Relaxed point defects in Sr2GeO4 (Pna21)

Each is one defect in a periodic cell, named by the atoms that it adds and removes. Nearby atoms may have rearranged, and its site needn't be the most stable one. Unless it was free, the lattice is the bulk crystal's, which may come from another functional.

One interstitial Ni atom (Ge16NiO64Sr32, charge +2), loosely relaxed in r2SCAN:
113
Lattice="0 5.8771 -9.9356 0 -5.8771 -9.9356 -14.3065 0 0" pbc="T T T"
O -11.425 0.77 -18.555
O -6.741 0.168 -17.653
O -0.098 -0.296 -17.247
Sr -9.003 1.324 -17.207
Sr -1.843 1.61 -17.126
O -3.611 0.002 -16.265
Sr -12.543 0.956 -16.233
Sr -5.441 1.759 -16.236
O -10.189 -0.124 -15.617
Ge -10.941 -1.654 -15.055
Ge -3.822 -1.257 -15.037
Sr -7.769 -1.579 -14.933
Sr -0.698 -1.332 -14.892
O -0.618 1.266 -14.926
O -7.827 1.666 -14.864
O -12.608 -1.167 -14.75
O -5.415 -1.912 -14.687
O -5.21 0.926 -13.819
O -12.331 1.925 -13.815
O -10.036 -2.009 -13.552
O -10.046 3.686 -13.595
O -2.901 -0.863 -13.546
Sr -2.947 1.69 -13.477
Sr -10.053 1.14 -13.41
Ge -6.863 1.34 -13.391
Ge -14.012 1.582 -13.434
O -7.613 -0.114 -12.667
O -0.399 -2.837 -12.615
O -0.395 3.029 -12.624
O -14.277 0.215 -12.354
O -7.054 2.7 -12.289
O -7.059 -3.198 -12.236
Sr -12.487 -1.595 -12.244
Sr -5.32 -1.333 -12.183
Sr -12.439 4.261 -12.221
O -3.555 -2.969 -11.296
Sr -8.816 -1.735 -11.258
Sr -1.778 -1.16 -11.293
O -3.519 2.893 -11.302
Sr -8.856 4.125 -11.266
O -10.726 -0.039 -11.202
Sr -1.787 4.714 -11.203
O -11.481 -3.23 -10.718
O -11.329 2.732 -10.73
O -4.182 0.197 -10.648
Ge -10.535 -4.631 -10.102
Ge -10.486 1.301 -10.057
Sr -13.691 1.5 -10.14
Ge -3.321 1.653 -10.052
Sr -13.638 -4.66 -10.005
Ge -3.344 -4.199 -10.038
Sr -6.511 -4.254 -9.941
O -6.502 -1.697 -9.863
O -13.687 -1.033 -9.891
Sr -6.48 1.64 -9.948
O -6.503 4.213 -9.901
O -13.673 4.543 -9.92
O -8.955 -3.922 -9.756
O -1.712 -4.798 -9.718
O -1.714 1.004 -9.677
O -8.877 1.941 -9.742
Sr -11.315 -1.598 -8.858
O -1.962 -1.995 -8.837
O -9.069 -0.871 -8.828
O -1.979 3.883 -8.826
O -9.103 4.946 -8.837
O -4.251 -3.749 -8.553
O -11.42 0.949 -8.57
O -4.243 2.074 -8.573
Sr -11.353 4.109 -8.58
Ge -0.317 -1.588 -8.519
Sr -4.256 -1.178 -8.524
Sr -4.252 4.646 -8.49
Ge -7.43 -1.315 -8.385
Ge -0.306 4.235 -8.423
Ge -7.44 4.556 -8.424
O -13.648 -3.013 -7.889
O -13.9 2.733 -7.766
O -6.647 0.139 -7.707
O -7.205 3.224 -7.3
O -7.312 -2.655 -7.248
Sr -8.929 1.364 -7.223
Sr -1.87 1.618 -7.196
O -14.305 -0.688 -6.987
O -11.219 -2.748 -6.459
Ni -12.972 -1.931 -6.533
O -10.701 2.987 -6.358
O -3.588 -0.025 -6.323
Sr -12.564 1.297 -6.319
Sr -5.403 1.774 -6.283
O -2.945 3.167 -5.688
O -2.821 -2.687 -5.575
O -9.915 -0.208 -5.597
Ge -10.844 -1.611 -5.111
Ge -3.79 -1.265 -5.077
O -12.556 -1.031 -4.976
O -0.639 1.344 -4.953
Sr -7.707 -1.611 -4.909
O -7.778 1.752 -4.916
O -5.371 -1.952 -4.759
Sr -0.791 -1.218 -4.637
O -5.195 0.946 -3.867
O -12.31 1.87 -3.862
O -2.961 -0.788 -3.544
Sr -9.992 1.313 -3.512
Ge -13.999 1.602 -3.458
Sr -2.949 1.772 -3.536
Ge -6.846 1.358 -3.446
O -7.608 -0.109 -2.756
O -14.266 0.172 -2.443
Sr -5.299 -1.314 -2.238
O -10.688 -0.007 -1.413
O -4.197 0.198 -0.646

One interstitial Ni atom (Ge16NiO64Sr32, charge +4, atomic moments summing to 1.8 μB), loosely relaxed in r2SCAN:
113
Lattice="0 5.8771 -9.9356 0 -5.8771 -9.9356 -14.3065 0 0" pbc="T T T"
O -11.392 0.764 -18.481
O -6.669 0.144 -17.719
O -0.129 -0.221 -17.242
Sr -8.972 1.026 -17.159
O -3.608 0.039 -16.284
Sr -12.581 1.107 -16.345
Sr -5.426 1.748 -16.246
O -9.931 -0.355 -15.488
Ge -10.933 -1.749 -14.985
Ge -3.75 -1.206 -15.039
Sr -0.595 -1.279 -14.92
O -0.5 1.366 -14.923
O -7.75 1.625 -14.881
Sr -7.801 -1.752 -14.753
O -5.363 -1.843 -14.662
O -12.495 -0.964 -14.731
O -12.201 2.27 -14.051
O -5.158 0.938 -13.783
O -2.815 -0.773 -13.577
O -10.075 -2.209 -13.473
Sr -9.982 1.118 -13.46
Ge -13.875 1.771 -13.472
Sr -2.849 1.755 -13.525
Ge -6.838 1.296 -13.387
O -0.453 -2.705 -12.731
O -0.322 3.188 -12.714
O -7.597 -0.127 -12.625
O -7.138 -3.135 -12.434
O -7.085 2.721 -12.362
O -13.974 0.431 -12.342
Sr -12.48 -1.609 -12.241
Sr -5.293 -1.357 -12.167
Sr -5.229 4.514 -12.178
Sr -12.499 4.462 -12.037
O -3.489 2.903 -11.355
O -3.518 -2.931 -11.321
Sr -8.909 -1.832 -11.276
Sr -1.709 -1.134 -11.317
Sr -1.743 4.74 -11.287
O -10.699 -0.036 -11.235
Sr -8.899 4.1 -11.162
O -11.296 2.778 -10.701
O -11.475 -3.154 -10.591
O -4.271 0.234 -10.633
Sr -6.589 -4.457 -10.106
Ge -3.422 -4.158 -10.053
Ge -10.503 1.303 -10.086
Ge -3.349 1.678 -10.088
Ge -10.537 -4.571 -10.022
O -13.767 -1.126 -9.954
Sr -13.696 1.445 -10.018
Sr -6.449 1.648 -10.021
Sr -13.709 -4.541 -9.91
O -6.611 -1.858 -9.894
O -6.483 4.137 -9.858
O -13.657 4.641 -9.881
O -1.827 -4.854 -9.674
O -8.939 -3.913 -9.653
O -1.753 1.005 -9.748
O -8.847 1.785 -9.731
O -1.947 -2.081 -8.875
O -1.949 3.905 -8.876
Sr -11.677 -1.551 -8.789
O -9.08 4.795 -8.736
O -4.357 -3.707 -8.594
Sr -4.137 -1.159 -8.551
O -11.456 0.94 -8.612
O -4.224 2.142 -8.597
O -9.112 -0.864 -8.527
Sr -11.409 4.076 -8.483
Sr -4.21 4.699 -8.517
Ge -0.328 -1.569 -8.443
Ge -7.34 -1.277 -8.43
Ge -0.297 4.302 -8.411
Ge -7.386 4.48 -8.361
O -13.739 -2.993 -7.812
O -6.514 0.135 -7.838
O -13.862 2.845 -7.707
O -0.126 -0.269 -7.283
Sr -1.833 -4.234 -7.208
Sr -8.96 1.432 -7.213
Sr -1.826 1.637 -7.227
O -7.192 3.197 -7.171
O -7.753 -2.5 -7.145
Ni -9.496 -1.841 -7.026
O -3.557 -0.009 -6.363
Sr -12.65 1.192 -6.316
Sr -5.336 1.763 -6.329
O -10.755 2.867 -6.281
O -10.536 -3.084 -6.153
O -10.347 -0.651 -6.03
O -2.875 -2.701 -5.657
O -2.954 3.182 -5.691
Ge -3.774 -1.251 -5.124
Sr -0.681 -1.237 -4.954
O -7.947 1.349 -4.902
O -0.674 1.294 -4.921
Ge -11.232 -2.005 -4.843
O -5.396 -1.887 -4.838
Sr -7.753 -1.694 -4.6
O -12.574 -0.897 -4.632
O -5.222 1.006 -3.912
O -12.384 2.037 -3.896
O -2.922 -0.807 -3.607
Sr -10.21 1.109 -3.57
Sr -2.914 1.76 -3.563
O -10.036 -1.977 -3.538
Ge -6.903 1.281 -3.452
Ge -14.045 1.673 -3.451
O -7.465 -0.114 -2.498
O -14.269 0.379 -2.276
O -10.643 0.074 -1.347
O -4.251 0.239 -0.703

One interstitial Ni atom (Ge16NiO64Sr32), loosely relaxed in r2SCAN:
113
Lattice="0 5.8771 -9.9356 0 -5.8771 -9.9356 -14.3065 0 0" pbc="T T T"
O -6.627 0.076 -17.697
O -0.047 -0.238 -17.224
Sr -8.907 1.219 -17.198
Sr -1.804 1.631 -17.093
O -3.581 -0.001 -16.244
Sr -12.439 1.053 -16.191
Sr -5.397 1.749 -16.208
O -10.091 -0.278 -15.595
Ge -10.953 -1.746 -15.02
Ge -3.822 -1.255 -15.017
Sr -7.82 -1.661 -14.894
Sr -0.658 -1.373 -14.909
O -7.732 1.586 -14.886
O -0.675 1.164 -14.832
O -5.438 -1.877 -14.697
O -12.572 -1.121 -14.698
O -5.148 0.956 -13.765
O -12.345 1.913 -13.766
Sr -10.029 1.268 -13.567
O -10.038 -2.181 -13.543
O -2.898 -0.905 -13.515
Sr -2.883 1.692 -13.47
Ge -6.828 1.286 -13.379
Ge -14.032 1.601 -13.393
O -7.561 -0.191 -12.69
O -0.481 3.085 -12.718
O -0.357 -2.765 -12.556
O -7.128 2.628 -12.278
O -7.07 -3.255 -12.25
Sr -12.449 -1.54 -12.167
Sr -5.314 -1.37 -12.178
O -14.237 0.3 -12.215
Sr -12.485 4.274 -12.211
Sr -5.363 4.517 -12.183
O -10.638 0.05 -11.364
O -3.529 -2.979 -11.273
Sr -8.871 -1.781 -11.289
O -3.557 2.902 -11.311
Sr -8.919 4.112 -11.274
Sr -1.725 -1.172 -11.236
Sr -1.779 4.695 -11.21
O -11.44 -3.154 -10.611
O -4.252 0.196 -10.618
O -11.409 2.737 -10.643
Ge -10.53 -4.603 -10.072
Ge -10.51 1.282 -10.101
Ge -3.38 1.658 -10.066
Sr -13.665 -4.555 -9.951
Ge -3.346 -4.227 -10.028
Sr -13.673 1.377 -9.952
Sr -6.496 -4.239 -9.912
O -6.473 -1.695 -9.917
Sr -6.529 1.584 -9.947
O -6.516 4.134 -9.923
O -13.691 4.633 -9.912
O -8.917 -3.968 -9.75
O -13.636 -1.172 -9.828
O -1.738 -4.863 -9.686
O -1.765 1.033 -9.729
O -8.914 1.936 -9.735
O -9.044 -0.929 -8.866
O -1.914 -2.041 -8.819
O -1.96 3.914 -8.789
O -9.089 4.913 -8.831
O -11.42 -5.067 -8.583
O -11.412 0.828 -8.617
O -4.27 2.101 -8.573
O -4.242 -3.766 -8.545
Sr -11.258 -1.732 -8.529
Sr -4.205 -1.218 -8.507
Sr -11.378 4.133 -8.538
Sr -4.253 4.665 -8.486
Ge -0.298 -1.515 -8.385
Ge -7.398 -1.356 -8.431
Ge -0.286 4.3 -8.407
Ge -7.426 4.497 -8.437
O -13.769 -2.986 -7.655
O -6.668 0.109 -7.72
O -13.851 2.821 -7.73
O -7.186 -2.735 -7.357
O -7.244 3.17 -7.297
O -0.278 -0.203 -7.213
Sr -8.994 1.301 -7.243
Sr -1.887 1.673 -7.237
O -10.764 2.916 -6.358
O -3.613 -0.027 -6.305
Sr -12.591 1.165 -6.318
Sr -5.436 1.752 -6.286
O -10.331 -3.083 -6.205
Ni -13.05 -2.008 -6.235
O -10.165 -0.258 -5.746
O -2.991 3.155 -5.678
O -2.954 -2.707 -5.588
Ge -11.015 -1.754 -5.202
Ge -3.889 -1.263 -5.065
Sr -7.899 -1.73 -5.035
O -0.704 1.453 -4.883
O -7.824 1.656 -4.937
O -5.5 -1.9 -4.783
Sr -0.876 -1.075 -4.741
O -12.675 -0.998 -4.736
O -5.221 0.954 -3.869
O -12.34 1.911 -3.864
O -10.17 -2.017 -3.614
Sr -10.077 1.101 -3.601
O -3.034 -0.805 -3.54
Ge -6.894 1.292 -3.456
Sr -2.979 1.776 -3.533
Ge -14.013 1.658 -3.413
O -7.646 -0.186 -2.794
O -0.013 0.254 -2.381
O -10.724 0.025 -1.374
O -4.245 0.201 -0.655

One interstitial Ni atom (Ge16NiO64Sr32, charge -2), loosely relaxed in r2SCAN:
113
Lattice="0 5.8771 -9.9356 0 -5.8771 -9.9356 -14.3065 0 0" pbc="T T T"
O -0.105 -0.361 -17.096
O -7.024 -0.085 -17.088
Sr -9.04 1.384 -17.142
Sr -1.802 1.58 -17.109
O -3.602 -0.178 -16.311
Sr -12.575 1.154 -16.204
Sr -5.478 1.646 -16.216
O -10.147 -0.09 -15.516
Ge -10.95 -1.598 -14.989
Sr -7.803 -1.544 -14.972
Ge -3.815 -1.389 -15.043
Sr -0.704 -1.298 -14.82
O -0.677 1.255 -14.778
O -7.853 1.845 -14.77
O -5.455 -1.947 -14.733
O -12.603 -1.093 -14.664
O -12.375 1.991 -13.779
O -5.265 0.949 -13.749
O -10.048 -2.07 -13.52
O -2.963 -0.857 -13.548
Sr -10.088 1.321 -13.445
Sr -2.957 1.65 -13.418
Ge -6.905 1.423 -13.318
Ge -14.022 1.595 -13.308
O -0.538 -2.838 -12.705
O -7.703 -0.066 -12.72
O -0.435 3.075 -12.624
O -7.166 -3.119 -12.427
Sr -5.387 -1.277 -12.251
Sr -12.529 -1.644 -12.155
O -14.226 0.227 -12.214
O -6.988 2.74 -12.147
Sr -12.494 4.354 -12.12
O -3.826 -2.963 -11.335
Sr -8.957 -1.712 -11.265
O -10.837 0.058 -11.283
O -3.586 2.9 -11.271
Sr -8.872 4.185 -11.267
Sr -1.812 -1.253 -11.178
Sr -1.754 4.668 -11.226
O -11.198 2.858 -10.76
O -11.35 -3.092 -10.585
O -4.301 0.229 -10.575
Sr -6.48 -4.346 -10.266
Ge -10.519 -4.581 -10.051
Ge -10.442 1.362 -10.145
Ge -3.257 -4.116 -10.004
O -6.667 -1.768 -9.981
Ge -3.344 1.652 -10.022
Sr -13.835 -4.357 -9.916
O -13.954 -1.558 -9.905
O -8.763 1.802 -9.934
O -13.614 4.779 -9.862
O -8.854 -4.056 -9.763
Sr -13.601 1.036 -9.785
O -1.73 1 -9.781
Sr -6.412 1.75 -9.846
O -6.434 4.681 -9.834
O -1.827 -5.179 -9.548
O -2.371 -2.672 -9.221
O -9.198 -1.009 -8.796
O -1.872 3.775 -8.825
O -9.119 4.779 -8.82
O -4.551 -4.182 -8.685
Sr -4.473 -1.515 -8.749
Sr -4.051 4.864 -8.687
O -11.232 1.134 -8.582
Sr -11.409 4.121 -8.55
O -11.366 -5.033 -8.543
Ge -7.522 -1.38 -8.458
O -4.192 2.202 -8.547
Sr -11.501 -1.686 -8.439
Ge -0.241 4.294 -8.422
Ge -7.439 4.562 -8.355
Ge -0.287 -1.581 -8.14
O -6.737 0.093 -7.82
O -13.746 2.798 -7.824
O -13.799 -3.197 -7.713
O -13.367 -0.331 -7.625
O -7.101 3.004 -7.609
O -7.242 -2.678 -7.296
Sr -8.979 1.352 -7.323
Ni -2.177 -1.031 -7.192
Sr -1.753 1.711 -7.237
O -3.813 -0.306 -6.563
Sr -5.371 1.703 -6.375
O -10.785 -2.865 -6.284
O -10.655 3.069 -6.311
Sr -12.446 1.29 -6.246
O -10.09 -0.133 -5.685
O -3.25 -3.084 -5.626
O -2.935 2.992 -5.542
Ge -3.849 -1.465 -5.179
Ge -10.947 -1.587 -5.071
O -0.492 1.289 -5.052
O -7.789 1.68 -5.059
Sr -7.817 -1.541 -5.039
Sr -0.57 -1.281 -4.84
O -5.502 -1.875 -4.73
O -12.514 -0.936 -4.62
O -5.209 0.974 -3.944
O -2.902 -0.964 -3.742
O -12.337 1.993 -3.693
O -9.993 -2.007 -3.612
Ge -6.868 1.393 -3.567
Sr -10.039 1.25 -3.541
Ge -14.035 1.612 -3.479
Sr -2.986 1.604 -3.352
O -7.587 -0.04 -2.764
O -0.095 0.25 -2.422
Sr -5.272 -1.28 -2.31
O -10.691 0.077 -1.389
O -3.943 0.291 -1.041

One interstitial Ni atom (Ge16NiO64Sr32, charge -1, atomic moments summing to 0.9 μB), loosely relaxed in r2SCAN:
113
Lattice="0 5.8771 -9.9356 0 -5.8771 -9.9356 -14.3065 0 0" pbc="T T T"
O -0.068 -0.372 -17.101
O -6.989 -0.078 -17.107
Sr -9.03 1.372 -17.127
Sr -1.77 1.51 -17.089
O -3.591 -0.147 -16.295
Sr -12.543 1.135 -16.186
Sr -5.469 1.687 -16.222
O -10.138 -0.101 -15.508
Ge -10.945 -1.61 -14.99
Sr -7.795 -1.545 -14.976
Ge -3.8 -1.379 -15.044
Sr -0.692 -1.314 -14.814
O -0.674 1.243 -14.78
O -7.849 1.849 -14.782
O -5.439 -1.949 -14.748
O -12.595 -1.101 -14.662
O -5.253 0.975 -13.77
O -12.379 1.985 -13.765
O -10.039 -2.094 -13.528
O -2.963 -0.867 -13.534
Sr -10.086 1.316 -13.438
Sr -2.949 1.653 -13.421
Ge -6.899 1.429 -13.333
Ge -14.027 1.582 -13.304
O -0.558 -2.864 -12.743
O -7.683 -0.064 -12.731
O -0.458 3.065 -12.634
O -7.14 -3.121 -12.431
Sr -5.385 -1.27 -12.272
Sr -12.528 -1.662 -12.167
O -14.236 0.215 -12.21
O -6.988 2.755 -12.17
Sr -12.489 4.333 -12.13
O -3.757 -2.923 -11.28
Sr -8.959 -1.712 -11.287
O -10.835 0.05 -11.283
O -3.582 2.925 -11.267
Sr -8.882 4.18 -11.268
Sr -1.752 4.704 -11.203
Sr -1.8 -1.256 -11.145
O -11.22 2.842 -10.75
O -11.344 -3.1 -10.585
O -4.315 0.253 -10.606
Sr -6.523 -4.363 -10.256
Ge -10.444 1.353 -10.142
Ge -10.51 -4.586 -10.044
Ge -3.306 -4.08 -9.953
O -6.721 -1.782 -9.997
Ge -3.35 1.664 -10.034
Sr -13.725 -4.412 -9.914
O -13.934 -1.595 -9.924
O -8.774 1.824 -9.931
Sr -6.428 1.786 -9.865
O -13.639 4.732 -9.861
O -1.734 1.018 -9.772
Sr -13.595 1.06 -9.802
O -6.451 4.65 -9.841
O -8.861 -4.039 -9.735
O -1.773 -4.968 -9.601
O -2.513 -2.491 -9.03
Sr -4.638 -1.407 -8.771
O -9.214 -0.957 -8.809
O -1.913 3.845 -8.792
O -9.124 4.795 -8.812
O -4.593 -4.162 -8.662
O -11.38 -5.05 -8.552
O -11.242 1.124 -8.581
Sr -4.128 4.845 -8.648
Ge -7.561 -1.377 -8.464
O -4.195 2.174 -8.542
Sr -11.409 4.113 -8.548
Sr -11.46 -1.681 -8.442
Ge -0.25 4.267 -8.406
Ge -7.448 4.561 -8.352
Ge -0.197 -1.61 -8.167
O -6.711 0.08 -7.847
O -13.801 2.754 -7.81
O -13.772 -3.218 -7.695
O -13.363 -0.335 -7.631
O -7.099 3.011 -7.594
Ni -2.238 -1.322 -7.468
O -7.271 -2.658 -7.292
Sr -8.983 1.357 -7.32
Sr -1.794 1.664 -7.243
O -3.619 -0.291 -6.542
Sr -5.369 1.705 -6.367
O -10.777 -2.873 -6.288
O -10.661 3.062 -6.319
Sr -12.448 1.283 -6.242
O -10.103 -0.141 -5.687
O -3.155 -2.983 -5.642
O -2.915 3.008 -5.559
Ge -10.959 -1.597 -5.076
Ge -3.842 -1.415 -5.147
O -0.525 1.2 -5.056
O -7.769 1.66 -5.065
Sr -7.833 -1.538 -5.021
O -5.493 -1.843 -4.766
Sr -0.578 -1.351 -4.829
O -12.539 -0.968 -4.639
O -5.187 0.973 -3.938
O -2.886 -0.916 -3.728
O -12.355 1.976 -3.721
O -10.009 -2.005 -3.61
Ge -6.853 1.388 -3.568
Sr -10.047 1.239 -3.543
Ge -14.049 1.575 -3.494
Sr -2.963 1.64 -3.341
O -7.573 -0.036 -2.749
O -0.064 0.228 -2.406
Sr -5.271 -1.264 -2.294
O -10.693 0.076 -1.384
O -3.958 0.307 -0.971

One interstitial Ni atom (Ge16NiO64Sr32, charge +1, atomic moments summing to 1 μB), loosely relaxed in r2SCAN:
113
Lattice="0 5.8771 -9.9356 0 -5.8771 -9.9356 -14.3065 0 0" pbc="T T T"
O -11.441 0.762 -18.535
O -6.748 0.158 -17.639
O -0.099 -0.315 -17.226
Sr -9.027 1.349 -17.167
Sr -1.832 1.606 -17.121
O -3.616 -0.021 -16.262
Sr -12.545 0.993 -16.22
Sr -5.437 1.75 -16.221
O -10.157 -0.17 -15.592
Ge -10.951 -1.68 -15.033
Ge -3.82 -1.281 -15.034
Sr -7.792 -1.598 -14.919
Sr -0.685 -1.361 -14.889
O -0.64 1.219 -14.888
O -7.809 1.673 -14.854
O -5.425 -1.912 -14.687
O -12.601 -1.15 -14.721
O -5.202 0.929 -13.796
O -12.336 1.893 -13.787
O -10.021 3.71 -13.561
O -10.043 -2.061 -13.536
O -2.902 -0.888 -13.542
Sr -2.929 1.673 -13.465
Sr -10.052 1.167 -13.429
Ge -6.86 1.332 -13.377
Ge -14.02 1.57 -13.411
O -7.617 -0.131 -12.676
O -0.409 -2.832 -12.606
O -0.416 3.032 -12.641
O -14.275 0.221 -12.306
O -7.054 2.677 -12.257
O -7.07 -3.208 -12.225
Sr -12.488 -1.6 -12.204
Sr -5.323 -1.345 -12.18
Sr -12.447 4.254 -12.211
Sr -5.312 4.552 -12.161
O -3.565 -2.981 -11.291
Sr -8.846 -1.748 -11.251
Sr -1.772 -1.174 -11.268
O -3.536 2.892 -11.296
Sr -8.871 4.113 -11.253
O -10.719 -0.026 -11.228
Sr -1.776 4.69 -11.203
O -11.483 -3.227 -10.675
O -11.339 2.724 -10.7
O -4.191 0.192 -10.644
Ge -10.545 -4.638 -10.078
Ge -10.488 1.285 -10.053
Sr -13.675 1.429 -10.072
Sr -13.664 -4.64 -9.961
Ge -3.367 -4.21 -10.029
Ge -3.332 1.651 -10.048
Sr -6.526 -4.255 -9.911
O -6.51 -1.685 -9.87
O -13.683 -1.113 -9.877
Sr -6.488 1.632 -9.931
O -6.517 4.2 -9.881
O -13.688 4.543 -9.903
O -1.747 -4.837 -9.713
O -8.961 -3.938 -9.733
O -1.722 1.015 -9.693
O -8.879 1.922 -9.732
O -1.991 -1.99 -8.856
O -9.08 -0.889 -8.828
O -1.984 3.868 -8.816
O -9.123 4.926 -8.825
Sr -11.331 -1.646 -8.746
O -11.418 0.92 -8.567
O -4.26 2.065 -8.569
Sr -11.38 4.097 -8.553
O -4.272 -3.752 -8.546
Ge -0.341 -1.594 -8.477
Sr -4.261 -1.193 -8.516
Sr -4.255 4.638 -8.489
Ge -7.437 -1.318 -8.387
Ge -0.313 4.22 -8.406
Ge -7.458 4.551 -8.406
O -13.816 -3.095 -7.851
O -6.668 0.138 -7.696
O -13.888 2.729 -7.743
O -7.283 -2.665 -7.263
O -7.223 3.216 -7.283
Sr -8.953 1.351 -7.211
Sr -1.842 1.564 -7.193
O -0.105 -0.509 -7.082
Ni -13.032 -1.979 -6.471
O -10.969 -2.846 -6.416
O -3.607 -0.043 -6.314
Sr -12.57 1.213 -6.302
Sr -5.409 1.765 -6.273
O -10.729 2.962 -6.342
O -2.956 3.135 -5.682
O -2.856 -2.713 -5.569
O -9.988 -0.194 -5.598
Ge -10.858 -1.648 -5.098
Ge -3.805 -1.279 -5.064
Sr -7.745 -1.613 -4.925
O -0.649 1.343 -4.922
O -7.784 1.723 -4.906
O -12.548 -1.093 -4.828
O -5.399 -1.942 -4.746
Sr -0.78 -1.211 -4.681
O -5.195 0.952 -3.852
O -12.323 1.887 -3.847
O -2.962 -0.802 -3.541
Sr -10.017 1.262 -3.512
Sr -2.942 1.757 -3.523
Ge -6.852 1.346 -3.432
Ge -14.003 1.601 -3.432
O -7.606 -0.127 -2.748
O -14.275 0.184 -2.405
O -10.693 -0.008 -1.394
O -4.247 0.201 -0.634

One interstitial Ni atom (Ge16NiO64Sr32, charge +3, atomic moments summing to 0.9 μB), loosely relaxed in r2SCAN:
113
Lattice="0 5.8771 -9.9356 0 -5.8771 -9.9356 -14.3065 0 0" pbc="T T T"
O -6.735 0.165 -17.658
O -0.097 -0.274 -17.259
Sr -8.985 1.307 -17.215
Sr -1.884 1.589 -17.124
O -3.62 0.003 -16.265
Sr -12.524 0.908 -16.231
Sr -5.45 1.758 -16.247
O -10.191 -0.122 -15.613
Ge -10.934 -1.657 -15.055
Ge -3.823 -1.246 -15.028
Sr -7.771 -1.582 -14.938
Sr -0.703 -1.323 -14.896
O -0.598 1.29 -14.942
O -7.835 1.661 -14.866
O -12.609 -1.189 -14.76
O -5.419 -1.895 -14.67
O -5.214 0.919 -13.827
O -12.326 1.949 -13.841
O -10.041 3.664 -13.585
O -10.042 -2.004 -13.545
O -2.894 -0.846 -13.547
Sr -2.952 1.701 -13.477
Sr -10.048 1.114 -13.39
Ge -6.871 1.336 -13.395
Ge -14.004 1.59 -13.44
O -7.613 -0.117 -12.669
O -0.396 -2.838 -12.631
O -0.386 3.034 -12.626
O -14.262 0.219 -12.363
Sr -12.482 -1.603 -12.256
O -7.052 2.698 -12.297
O -7.06 -3.206 -12.237
Sr -5.323 -1.341 -12.168
Sr -12.442 4.261 -12.185
Sr -5.299 4.556 -12.165
O -3.549 -2.966 -11.295
Sr -8.8 -1.732 -11.257
Sr -1.787 -1.16 -11.309
O -3.508 2.886 -11.299
Sr -8.845 4.124 -11.256
O -10.734 -0.051 -11.184
Sr -1.8 4.718 -11.197
O -11.5 -3.243 -10.724
O -11.335 2.723 -10.725
O -4.172 0.191 -10.648
Ge -10.539 -4.632 -10.1
Sr -13.696 1.518 -10.148
Sr -13.645 -4.678 -10.032
Ge -3.347 -4.199 -10.039
Ge -10.488 1.298 -10.049
Ge -3.315 1.646 -10.048
Sr -6.516 -4.262 -9.944
O -6.5 -1.703 -9.86
O -13.677 -1.05 -9.884
Sr -6.479 1.634 -9.948
O -6.503 4.206 -9.901
O -13.676 4.543 -9.925
O -8.967 -3.91 -9.753
O -1.709 -4.788 -9.717
O -1.708 0.989 -9.664
O -8.88 1.939 -9.742
Sr -11.27 -1.591 -8.916
O -1.967 -2.004 -8.817
O -9.059 -0.862 -8.824
O -1.98 3.888 -8.82
O -9.101 4.947 -8.835
O -11.436 -5.097 -8.616
O -4.248 -3.747 -8.552
O -11.425 0.94 -8.561
O -4.238 2.072 -8.572
Sr -11.344 4.112 -8.582
Ge -0.342 -1.553 -8.528
Sr -4.268 -1.172 -8.522
Sr -4.26 4.645 -8.491
Ge -7.423 -1.316 -8.381
Ge -0.309 4.249 -8.426
Ge -7.437 4.552 -8.424
O -13.634 -2.968 -7.841
O -13.902 2.749 -7.767
O -6.638 0.135 -7.703
O -7.201 3.224 -7.296
O -7.321 -2.653 -7.24
Sr -8.918 1.364 -7.225
Sr -1.893 1.653 -7.196
O -14.275 -0.681 -6.983
O -11.235 -2.728 -6.476
Ni -12.961 -1.923 -6.54
O -10.685 2.989 -6.358
O -3.582 -0.023 -6.324
Sr -12.562 1.36 -6.329
Sr -5.405 1.772 -6.287
O -2.958 3.173 -5.675
O -2.809 -2.674 -5.574
O -9.954 -0.203 -5.583
Ge -10.817 -1.636 -5.096
Ge -3.792 -1.259 -5.078
O -12.57 -1.084 -5.009
O -0.638 1.334 -4.966
Sr -7.686 -1.611 -4.903
O -7.787 1.747 -4.915
O -5.364 -1.963 -4.753
Sr -0.832 -1.21 -4.611
O -5.197 0.948 -3.879
O -12.308 1.829 -3.872
O -2.971 -0.783 -3.539
Sr -9.979 1.324 -3.49
Ge -14.004 1.597 -3.468
Sr -2.957 1.772 -3.533
Ge -6.849 1.354 -3.449
O -7.606 -0.116 -2.761
O -14.27 0.165 -2.455
O -10.69 -0.014 -1.406
O -4.198 0.198 -0.646
